Relaxed structures: Al0.75Ga0.25As0.5625Sb0.4375/GaAs0.4375Sb0.5625 on InP(001)

Each layer is strained to the substrate's lattice, and an alloy is one quasirandom cell.

A superlattice of the two layers (Al18As24Ga30Sb24), relaxed in r2SCAN:
96
Lattice="8.3226 0 0 0 8.3226 0 0 0 35.3597" pbc="T T T"
Al 0.092 0.072 0.739
Al 0.033 4.095 0.772
Al 4.055 0.013 0.873
Ga 4.137 4.152 0.859
As 2.051 4.155 2.221
As 6.282 4.168 2.182
As 2.03 0 2.256
Sb 6.276 0.005 2.281
Ga 2.01 2.093 3.612
Al 2.058 6.223 3.617
Al 6.361 2.226 3.689
Al 6.265 6.11 3.714
As 0.034 6.198 5.049
As 4.129 6.188 5.016
As 0.045 2.129 5.116
Sb 4.147 2.112 5.119
Al 0.009 8.293 6.389
Al 0.107 4.2 6.513
Ga 4.158 8.18 6.475
Ga 4.05 4.283 6.587
As 2.055 4.249 8.021
Sb 6.248 4.225 8.028
Sb 6.26 8.245 8.023
Sb 2.068 8.272 8.03
Al 2.079 2.222 9.389
Al 6.233 2.076 9.515
Al 2.069 6.133 9.61
Al 6.246 6.229 9.731
Sb 0.039 2.115 11.046
Sb 4.112 2.111 11.045
As 0.039 6.189 11.036
As 4.118 6.194 11.049
Al 0.128 8.189 12.444
Al 4.019 8.209 12.47
Ga 4.154 4.243 12.589
Al 0 4.28 12.583
Sb 6.248 8.273 13.885
As 2.065 4.219 13.961
As 6.253 4.239 13.979
As 2.061 8.256 13.955
Ga 2.001 2.084 15.25
Al 6.348 2.164 15.308
Al 2.086 6.234 15.411
Al 6.224 6.192 15.493
As 0.028 2.077 16.736
Sb 4.145 2.076 16.753
As 0.02 6.245 16.783
As 4.13 6.249 16.843
Ga 0.018 4.156 18.112
Ga 0.061 0 18.171
Ga 4.146 4.225 18.241
Ga 4.073 8.265 18.291
As 2.032 0.01 19.681
Sb 6.284 4.148 19.743
Sb 2.039 4.156 19.732
Sb 6.268 0.004 19.752
Ga 2.039 6.353 21.138
Ga 2.006 1.979 21.198
Ga 6.264 6.236 21.302
Ga 6.345 2.076 21.353
As 0.071 2.056 22.738
Sb 4.119 2.059 22.769
Sb 0.054 6.258 22.808
Sb 4.094 6.259 22.759
Ga 0.114 4.037 24.227
Ga 0.099 0.117 24.257
Ga 4.037 4.159 24.327
Ga 4.053 8.32 24.356
As 2.044 0.033 25.765
Sb 6.269 0.034 25.751
As 2.043 4.125 25.761
Sb 6.268 4.125 25.752
Ga 1.991 6.241 27.098
Ga 2.073 2.079 27.194
Ga 6.365 6.257 27.265
Ga 6.241 2.062 27.363
As 0.044 2.065 28.643
As 4.112 2.055 28.642
As 0.065 6.263 28.643
Sb 4.13 6.257 28.658
Ga 0.025 4.161 29.967
Ga 0.106 0.01 30.066
Ga 4.152 4.037 30.068
Ga 4.047 0.116 30.164
Sb 6.269 0.044 31.586
As 2.046 0.055 31.612
Sb 2.054 4.133 31.579
Sb 6.282 4.118 31.579
Ga 2.091 6.33 32.988
Ga 1.973 2.026 33.133
Ga 6.23 6.244 33.089
Ga 6.381 2.077 33.231
Sb 4.146 2.075 34.631
Sb 0.036 6.245 34.584
Sb 4.127 6.254 34.637
As 0.048 2.082 34.685
